Relaxed structures: Cmcm InPO4(010) on P63/m Ca5P3O12F(11-20)

3 cells of InPO4(010) on 1 of Ca5P3O12F(11-20), with [001] along [0001]; the film is strained by +1.1% and +1.0% in the plane and −1.1% along its normal. The learned potential PET-MAD placed the film on the substrate, for up to three pairs of terminations. DFT then relaxed up to 6 Å on each side of the interface, with the rest of the substrate held and the rest of the film rigid, and the same atoms of each slab alone.

The interface (40 Ca, 8 F, 30 In, 216 O and 54 P atoms), relaxed in r2SCAN+rVV10:
348
Lattice="6.8595 0 0 0 16.1424 0 0 0 53.76" pbc="T T F"
O 1.608 7.064 7.418
F 5.157 16.054 7.97
Ca 0.194 10.875 8.101
Ca 0.272 5.38 8.169
O 1.571 12.488 8.349
O 2.693 2.258 8.549
O 1.627 9.355 8.534
O 0.263 3.023 8.576
P 1.679 7.835 8.726
Ca 4.992 1.927 8.903
O 5.145 11.889 8.979
Ca 5.108 14.261 9.173
P 1.65 3.094 9.291
O 5.214 5.466 9.346
O 1.976 4.596 9.405
O 0.422 7.361 9.57
O 2.879 7.522 9.64
P 1.681 13.288 9.634
O 2.904 14.223 9.644
O 0.433 14.187 9.818
Ca 1.7 0.15 10.101
Ca 5.044 7.872 10.237
O 6.422 10.185 10.23
P 5.138 11.068 10.299
O 3.991 10.072 10.437
O 6.323 0.701 10.546
O 3.85 0.718 10.68
O 1.571 2.513 10.735
O 4.938 3.361 10.781
P 5.157 4.889 10.761
O 1.762 12.383 10.903
Ca 1.783 9.987 11.12
Ca 1.785 6.074 11.234
P 5.128 0.262 11.398
O 6.467 5.174 11.539
O 5.167 12.024 11.508
O 4.038 5.598 11.561
O 5.116 14.877 11.585
O 1.719 15.146 12.124
Ca 3.377 2.641 12.387
Ca 6.834 2.762 12.372
F 1.757 8.082 12.389
F 5.291 8.092 12.433
Ca 0.017 13.444 12.355
Ca 3.42 13.42 12.399
O 5.183 1.012 12.735
O 1.743 4.167 13.161
O 0.485 10.831 13.155
O 2.962 10.846 13.17
O 1.715 1.277 13.269
Ca 5.145 10.078 13.476
P 1.715 15.9 13.473
Ca 5.145 6.124 13.58
O 5.145 3.774 13.731
P 1.715 11.287 13.963
O 1.715 12.829 13.997
O 5.145 13.509 14.052
O 0.478 15.449 14.264
O 2.952 15.449 14.264
P 1.715 5.098 14.383
O 0.478 6.008 14.379
O 2.952 6.008 14.379
Ca 1.715 8.131 14.669
Ca 5.145 16.082 14.763
P 5.145 2.974 15.049
O 3.907 2.063 15.054
O 6.382 2.063 15.054
O 3.907 8.765 15.169
O 6.382 8.765 15.169
O 1.715 10.704 15.381
O 5.145 11.384 15.436
P 5.145 12.926 15.47
O 1.715 4.298 15.702
Ca 1.715 1.947 15.853
P 5.145 8.314 15.96
Ca 1.715 14.135 15.957
O 5.145 6.794 16.164
O 5.145 3.91 16.264
O 3.907 13.386 16.256
O 6.382 13.386 16.256
O 1.715 7.086 16.78
F 1.715 0 17.046
F 5.145 0 17.046
Ca 3.434 5.381 17.046
Ca 6.855 5.381 17.046
Ca 0.005 10.762 17.046
Ca 3.425 10.762 17.046
O 5.145 9.056 17.312
O 0.478 2.757 17.837
O 2.952 2.757 17.837
O 1.715 12.232 17.829
O 1.715 9.348 17.929
Ca 5.145 2.007 18.136
P 1.715 7.828 18.133
Ca 5.145 14.195 18.24
O 5.145 11.845 18.39
P 1.715 3.216 18.623
O 1.715 4.758 18.657
O 5.145 5.438 18.712
O 0.478 7.378 18.924
O 2.952 7.378 18.924
P 1.715 13.169 19.043
O 0.478 14.079 19.038
O 2.952 14.079 19.038
Ca 1.715 0.06 19.329
Ca 5.145 8.011 19.423
O 3.907 10.134 19.714
O 6.382 10.134 19.714
P 5.145 11.045 19.709
O 3.907 0.693 19.829
O 6.382 0.693 19.829
O 1.715 2.633 20.041
O 5.145 3.313 20.096
P 5.145 4.855 20.13
O 1.715 12.369 20.362
Ca 1.715 10.018 20.513
P 5.145 0.243 20.62
Ca 1.715 6.064 20.617
O 5.13 14.861 20.82
O 3.894 5.288 20.915
O 6.372 5.289 20.939
O 5.143 11.992 20.925
O 1.547 15.148 21.498
Ca 6.825 13.409 21.627
Ca 0.016 2.694 21.701
Ca 3.436 2.772 21.679
F 1.721 8.06 21.713
F 5.108 8.085 21.69
Ca 3.419 13.441 21.791
O 5.176 1.001 21.976
O 1.703 4.148 22.433
O 0.519 10.685 22.357
O 3.018 10.978 22.399
O 1.853 1.298 22.522
Ca 5.188 10.115 22.786
P 1.841 15.919 22.799
Ca 5.064 6.125 22.91
P 1.705 11.197 23.192
O 1.543 12.746 23.248
O 3.148 15.375 23.371
O 4.592 3.931 23.484
O 0.359 5.893 23.614
O 5.411 13.827 23.573
P 1.621 5.049 23.69
O 2.793 6.069 23.724
O 0.747 15.711 23.873
Ca 1.55 8.073 24.015
Ca 5.298 0.024 24.16
O 6.333 2.378 24.195
O 6.28 8.733 24.411
O 3.823 8.919 24.436
O 1.769 10.493 24.523
O 3.931 1.82 24.645
P 4.967 2.959 24.615
O 5.503 11.608 24.704
Ca 1.601 1.898 24.867
P 5.127 13.075 24.891
O 1.776 4.169 24.953
P 5.035 8.284 25.149
O 4.934 6.784 25.211
Ca 1.487 13.85 25.163
O 3.66 13.098 25.295
Ca 3.573 10.873 25.942
O 4.93 3.664 26.018
O 5.942 13.864 26.034
Ca 3.354 5.505 26.06
O 1.326 6.843 26.181
O 6.458 0.779 26.303
O 4.908 8.914 26.582
O 1.567 11.958 26.616
F 2.411 14.952 26.761
O 1.9 1.47 27.16
O 6.105 5.674 27.437
P 0.659 6.245 27.412
O 5.942 11.321 27.409
P 0.466 0.968 27.502
P 0.547 11.638 27.667
O 1.574 5.059 27.846
In 5.559 3.736 28.16
In 5.857 9.221 28.34
In 5.668 14.242 28.255
O 0.065 2.193 28.422
O 0.606 7.496 28.415
O 0.974 10.28 28.372
O 0.445 15.797 28.352
O 3.849 7.346 28.513
O 4.025 2.157 28.611
O 0.544 12.938 28.574
O 3.872 12.925 28.614
In 2.135 3.16 28.655
O 3.817 10.336 28.696
In 2.218 14.409 28.691
O 4.027 15.708 28.724
O 3.859 4.828 28.8
In 2.324 8.711 28.844
P 3.994 0.899 29.553
P 3.86 6.183 29.581
P 3.849 11.661 29.572
O 2.646 0.982 30.29
O 6.04 3.72 30.345
O 5.231 0.944 30.407
O 2.57 6.348 30.38
O 5.131 6.324 30.387
O 6.088 9.023 30.379
O 5.14 11.648 30.364
O 2.571 11.747 30.378
O 6.009 14.392 30.4
O 1.736 3.651 30.606
O 1.761 14.453 30.675
O 1.829 9.051 30.779
P 0.36 3.666 31.274
P 0.413 9.039 31.33
P 0.365 14.421 31.294
O 0.345 2.367 32.19
O 0.327 4.951 32.187
O 0.345 7.747 32.19
O 0.327 10.332 32.187
O 0.345 13.128 32.19
O 0.327 15.713 32.187
In 2.05 0.968 32.416
In 5.48 0.971 32.416
In 2.05 6.349 32.416
In 5.48 6.351 32.416
In 2.05 11.729 32.416
In 5.48 11.732 32.416
O 3.774 2.365 32.644
O 3.756 4.95 32.645
O 3.774 7.746 32.644
O 3.756 10.331 32.645
O 3.774 13.127 32.644
O 3.756 15.712 32.645
P 3.764 3.658 33.532
P 3.764 9.039 33.532
P 3.764 14.42 33.532
O 5.066 3.645 34.31
O 2.464 3.666 34.31
O 2.464 9.047 34.31
O 5.066 9.026 34.31
O 2.464 14.428 34.31
O 5.066 14.406 34.31
O 1.638 0.954 34.452
O 5.895 0.976 34.45
O 1.638 6.335 34.452
O 5.895 6.357 34.45
O 1.638 11.716 34.452
O 5.895 11.738 34.45
P 0.336 0.968 35.23
P 0.336 6.349 35.23
P 0.336 11.729 35.23
O 0.327 2.261 36.116
O 0.345 5.057 36.119
O 0.327 7.642 36.116
O 0.345 10.438 36.119
O 0.327 13.023 36.116
O 0.345 15.819 36.119
In 2.05 3.658 36.345
In 5.48 3.661 36.345
In 2.05 9.039 36.345
In 5.48 9.042 36.345
In 2.05 14.42 36.345
In 5.48 14.422 36.345
O 3.756 2.26 36.574
O 3.774 5.056 36.573
O 3.756 7.641 36.574
O 3.774 10.437 36.573
O 3.756 13.022 36.574
O 3.774 15.817 36.573
P 3.764 0.968 37.461
P 3.764 6.348 37.461
P 3.764 11.729 37.461
O 2.464 0.976 38.239
O 5.066 0.954 38.239
O 5.066 6.335 38.239
O 2.464 6.357 38.239
O 2.464 11.738 38.239
O 5.066 11.716 38.239
O 1.638 3.645 38.381
O 5.895 3.667 38.38
O 1.638 9.025 38.381
O 5.895 9.047 38.38
O 1.638 14.406 38.381
O 5.895 14.428 38.38
P 0.336 3.658 39.159
P 0.336 9.039 39.159
P 0.336 14.42 39.159
O 0.345 2.367 40.048
O 0.327 4.951 40.045
O 0.345 7.747 40.048
O 0.327 10.332 40.045
O 0.345 13.128 40.048
O 0.327 15.713 40.045
In 2.05 0.968 40.274
In 5.48 0.971 40.275
In 2.05 6.349 40.274
In 5.48 6.351 40.275
In 2.05 11.729 40.274
In 5.48 11.732 40.275
O 3.774 2.365 40.502
O 3.756 4.95 40.503
O 3.774 7.746 40.502
O 3.756 10.331 40.503
O 3.774 13.127 40.502
O 3.756 15.712 40.503
P 3.715 3.656 41.377
P 3.715 9.037 41.377
P 3.715 14.418 41.377
O 2.345 3.644 42.025
O 2.345 9.025 42.025
O 2.345 14.405 42.025
O 1.529 1.051 42.313
O 4.952 3.647 42.252
O 1.529 6.432 42.313
O 4.952 9.028 42.252
O 1.529 11.813 42.313
O 4.952 14.409 42.252
O 5.822 0.947 42.353
O 5.822 6.327 42.353
O 5.822 11.708 42.353
P 0.262 0.982 43.144
P 0.262 6.363 43.144
P 0.262 11.744 43.144
In 1.93 3.516 44.043
O 0.298 5.011 43.976
In 1.93 8.897 44.043
O 0.298 10.392 43.976
In 1.93 14.277 44.043
O 0.298 15.772 43.976
O 0.238 2.251 44.084
O 0.238 7.632 44.084
O 0.238 13.013 44.084
O 3.245 5.156 44.191
O 3.245 10.537 44.191
O 3.245 15.918 44.191
In 5.215 4.075 44.269
In 5.215 9.456 44.269
In 5.215 14.837 44.269
O 3.736 2.356 44.587
O 3.736 7.736 44.587
O 3.736 13.117 44.587
P 3.613 0.885 45.312
P 3.613 6.266 45.312
P 3.613 11.647 45.312
O 5.05 0.384 45.605
O 5.05 5.765 45.605
O 5.05 11.146 45.605
O 2.573 0.987 46.344
O 2.573 6.367 46.344
O 2.573 11.748 46.344

The strained slab of Cmcm InPO4(010) alone (30 In, 120 O and 30 P atoms), relaxed in r2SCAN+rVV10:
180
Lattice="6.8595 0 0 0 16.1424 0 0 0 33.6" pbc="T T F"
O 1.359 11.726 6.822
O 6.049 6.292 6.86
O 1.577 0.898 6.979
O 5.935 1.642 7.54
O 1.647 7.01 7.595
O 5.759 12.357 7.628
P 0.466 1.075 7.927
P 0.221 6.458 7.888
P 0.35 11.851 7.876
O 0.436 4.976 8.593
O 0.197 10.368 8.59
O 0.245 15.756 8.648
In 5.745 3.344 8.858
In 1.778 8.724 8.883
In 5.61 14.059 8.944
O 6.679 7.559 8.998
O 0.745 12.963 8.98
O 0.821 2.174 9.055
O 3.828 5.089 9.096
O 3.608 10.453 9.097
In 2.067 14.608 9.105
O 3.838 15.818 9.107
O 3.816 2.307 9.21
In 2.178 3.776 9.198
O 3.735 7.706 9.224
In 5.329 9.184 9.168
O 3.656 13.08 9.22
P 3.832 0.957 10.045
P 3.767 6.354 10.047
P 3.648 11.728 10.041
O 5.127 0.972 10.84
O 2.445 6.309 10.818
O 4.974 11.697 10.809
O 2.558 0.9 10.869
O 6.009 3.673 10.898
O 5.013 6.331 10.896
O 1.47 9.044 10.915
O 2.402 11.694 10.892
O 5.924 14.403 10.966
O 1.678 14.454 11.125
O 1.752 3.673 11.204
O 5.726 9.057 11.178
P 0.36 3.663 11.809
P 0.245 9.043 11.808
P 0.328 14.424 11.806
O 0.305 2.37 12.686
O 0.287 4.954 12.683
O 0.305 7.75 12.686
O 0.287 10.335 12.683
O 0.305 13.131 12.686
O 0.287 15.716 12.683
In 2.01 0.971 12.912
In 5.44 0.974 12.912
In 2.01 6.352 12.912
In 5.44 6.354 12.912
In 2.01 11.732 12.912
In 5.44 11.735 12.912
O 3.734 2.368 13.14
O 3.717 4.953 13.141
O 3.734 7.749 13.14
O 3.717 10.334 13.141
O 3.734 13.13 13.14
O 3.717 15.715 13.141
P 3.725 3.661 14.028
P 3.725 9.042 14.028
P 3.725 14.423 14.028
O 5.026 3.648 14.806
O 2.424 3.669 14.806
O 5.026 9.029 14.806
O 2.424 9.05 14.806
O 2.424 14.431 14.806
O 5.026 14.409 14.806
O 1.598 0.957 14.948
O 5.855 0.979 14.947
O 1.598 6.338 14.948
O 5.855 6.36 14.947
O 1.598 11.719 14.948
O 5.855 11.741 14.947
P 0.297 0.971 15.726
P 0.297 6.352 15.726
P 0.297 11.732 15.726
O 0.287 2.264 16.613
O 0.305 5.06 16.615
O 0.287 7.645 16.613
O 0.305 10.441 16.615
O 0.287 13.025 16.613
O 0.305 15.822 16.615
In 2.01 3.661 16.841
In 5.44 3.664 16.841
In 2.01 9.042 16.841
In 5.44 9.045 16.841
In 2.01 14.423 16.841
In 5.44 14.425 16.841
O 3.717 2.263 17.07
O 3.734 5.059 17.069
O 3.717 7.644 17.07
O 3.734 10.439 17.069
O 3.717 13.025 17.07
O 3.734 15.82 17.069
P 3.725 0.971 17.957
P 3.725 6.351 17.957
P 3.725 11.732 17.957
O 2.424 0.979 18.736
O 5.026 0.957 18.735
O 5.026 6.338 18.735
O 2.424 6.36 18.736
O 2.424 11.741 18.736
O 5.026 11.719 18.735
O 1.598 3.648 18.877
O 5.855 3.67 18.876
O 1.598 9.028 18.877
O 5.855 9.05 18.876
O 1.598 14.409 18.877
O 5.855 14.431 18.876
P 0.297 3.661 19.655
P 0.297 9.042 19.655
P 0.297 14.423 19.655
O 0.305 2.37 20.544
O 0.287 4.954 20.542
O 0.305 7.75 20.544
O 0.287 10.335 20.542
O 0.305 13.131 20.544
O 0.287 15.716 20.542
In 2.01 0.971 20.771
In 5.44 0.974 20.771
In 2.01 6.352 20.771
In 5.44 6.354 20.771
In 2.01 11.732 20.771
In 5.44 11.735 20.771
O 3.734 2.368 20.998
O 3.717 4.953 20.999
O 3.734 7.749 20.998
O 3.717 10.334 20.999
O 3.734 13.13 20.998
O 3.717 15.715 20.999
P 3.675 3.659 21.873
P 3.675 9.04 21.873
P 3.675 14.421 21.873
O 2.306 3.647 22.521
O 2.306 9.028 22.521
O 2.306 14.409 22.521
O 4.912 3.651 22.749
O 4.912 9.031 22.749
O 4.912 14.412 22.749
O 5.783 0.95 22.849
O 1.49 1.054 22.809
O 5.783 6.33 22.849
O 1.49 6.435 22.809
O 5.783 11.711 22.849
O 1.49 11.816 22.809
P 0.223 0.985 23.64
P 0.223 6.366 23.64
P 0.223 11.747 23.64
In 1.89 3.519 24.54
O 0.259 5.014 24.472
In 1.89 8.9 24.54
O 0.259 10.395 24.472
In 1.89 14.28 24.54
O 0.259 15.775 24.472
O 0.199 2.254 24.58
O 0.199 7.635 24.58
O 0.199 13.016 24.58
O 3.205 5.159 24.687
O 3.205 10.54 24.687
O 3.205 15.921 24.687
In 5.176 4.078 24.765
In 5.176 9.459 24.765
In 5.176 14.84 24.765
O 3.697 2.358 25.083
O 3.697 7.739 25.083
O 3.697 13.12 25.083
P 3.574 0.888 25.808
P 3.574 6.269 25.808
P 3.574 11.65 25.808
O 5.01 0.387 26.102
O 5.01 5.768 26.102
O 5.01 11.149 26.102
O 2.533 0.99 26.84
O 2.533 6.37 26.84
O 2.533 11.751 26.84
